Relaxed structures: I4/mmm WSi2(101) on I4/mcm Zr2Ni(101)

4 cells of WSi2(101) on 2 of Zr2Ni(101), with [010] along [010]; the film is strained by +0.7% and −1.4% in the plane and +0.3% along its normal. The learned potential PET-MAD placed the film on the substrate, for up to three pairs of terminations. DFT then relaxed up to 6 Å on each side of the interface, with the rest of the substrate held and the rest of the film rigid, and the same atoms of each slab alone.

The interface (12 Ni, 32 Si, 16 W and 24 Zr atoms), relaxed in r2SCAN+rVV10:
84
Lattice="-3.9563 5.0951 0 -6.5618 -5.0951 0 0 0 36" pbc="T T F"
Zr -7.166 -0.231 6.572
Zr -1.907 -0.231 6.572
Ni -9.851 0.405 6.89
Ni -4.593 0.405 6.89
Zr -4.627 -2.259 7.179
Zr -3.324 2.836 7.179
Zr -7.337 -2.94 8.473
Zr -6.034 2.156 8.473
Ni -6.035 -0.599 8.803
Ni -0.776 -0.599 8.803
Zr -8.629 0.146 9.144
Zr -3.369 0.146 9.144
Zr -4.644 -2.275 10.496
Zr -3.341 2.82 10.496
Ni -7.283 -1.569 10.869
Ni -2.024 -1.569 10.869
Zr -5.943 0.801 11.211
Zr -0.684 0.801 11.211
Zr -8.625 0.15 12.524
Zr -3.31 0.185 12.565
Ni -8.523 -2.539 12.893
Ni -3.334 -2.525 12.913
Zr -4.596 3.313 13.245
Zr -5.94 -1.925 13.278
Zr -6.021 0.851 14.386
Zr -0.673 0.821 14.704
Ni -3.303 1.626 14.795
Ni -4.589 -3.549 15.002
Zr -3.17 -1.361 15.313
Zr -8.531 -1.18 15.313
Ni -4.646 0.397 16.404
Zr -4.616 3.405 16.899
Zr -5.878 -1.994 16.958
Ni -9.682 0.575 17.053
Zr -2.438 1.19 17.215
Zr -7.028 0.927 17.412
Si -2.938 -1.812 18.414
Si -8.829 -1.125 18.372
Si -4.662 0.189 18.703
Si -6.923 -3.681 18.862
W -6.617 -1.218 19.732
W -8.596 1.364 19.72
W -4.312 2.558 19.689
W -2.308 0.073 19.839
Si -6.207 1.158 20.596
Si -1.958 2.459 20.628
Si -3.859 4.901 20.65
Si -4.216 -1.416 20.672
Si -8.074 -0.304 21.636
Si -5.775 3.474 21.645
Si -6.1 -2.872 21.652
Si -3.82 0.964 21.669
W -5.692 -0.499 22.664
W -1.408 0.767 22.68
W -7.662 2.039 22.678
W -3.392 3.31 22.672
Si -7.565 -1.966 23.631
Si -3.295 -0.692 23.634
Si -9.539 0.58 23.637
Si -5.275 1.857 23.64
Si -5.162 -2.143 24.64
Si -7.141 0.405 24.64
Si -2.871 1.679 24.64
Si -4.849 4.226 24.64
W -7.045 -3.603 25.601
W -9.023 -1.056 25.601
W -4.753 0.218 25.601
W -6.731 2.766 25.601
Si -6.633 -1.245 26.635
Si -2.364 0.029 26.635
Si -8.612 1.302 26.635
Si -4.342 2.576 26.635
Si -4.236 -1.431 27.628
Si -6.214 1.117 27.628
Si -1.944 2.39 27.628
Si -3.922 4.938 27.628
W -6.127 -2.898 28.525
W -8.105 -0.351 28.525
W -3.835 0.923 28.525
W -5.813 3.47 28.525
Si -5.732 -0.556 29.466
Si -1.462 0.718 29.466
Si -7.711 1.991 29.466
Si -3.441 3.265 29.466

The strained slab of I4/mmm WSi2(101) alone (32 Si and 16 W atoms), relaxed in r2SCAN+rVV10:
48
Lattice="-3.9563 5.0951 0 -6.5618 -5.0951 0 0 0 24" pbc="T T F"
Si -6.974 -3.523 6.649
Si -8.952 -0.975 6.649
Si -4.682 0.299 6.649
Si -6.66 2.846 6.649
W -6.592 -1.185 7.614
W -2.322 0.089 7.615
W -8.57 1.363 7.615
W -4.3 2.637 7.614
Si -4.223 -1.386 8.483
Si -6.201 1.161 8.484
Si -1.931 2.435 8.484
Si -3.909 4.982 8.484
Si -6.101 -2.845 9.491
Si -8.079 -0.297 9.491
Si -3.809 0.977 9.491
Si -5.787 3.524 9.491
W -5.684 -0.48 10.527
W -1.415 0.794 10.527
W -7.663 2.068 10.527
W -3.393 3.342 10.527
Si -7.563 -1.938 11.492
Si -3.293 -0.664 11.492
Si -9.541 0.609 11.492
Si -5.271 1.883 11.492
Si -5.16 -2.115 12.496
Si -7.138 0.433 12.496
Si -2.868 1.707 12.496
Si -4.846 4.254 12.496
W -7.042 -3.575 13.457
W -9.021 -1.027 13.457
W -4.751 0.246 13.457
W -6.729 2.794 13.457
Si -6.631 -1.217 14.491
Si -2.361 0.057 14.491
Si -8.609 1.33 14.491
Si -4.339 2.604 14.491
Si -4.233 -1.403 15.483
Si -6.211 1.145 15.483
Si -1.941 2.419 15.483
Si -3.919 4.966 15.483
W -6.124 -2.87 16.381
W -8.102 -0.323 16.381
W -3.832 0.951 16.381
W -5.811 3.499 16.381
Si -5.73 -0.528 17.322
Si -1.46 0.746 17.322
Si -7.708 2.02 17.322
Si -3.438 3.293 17.322
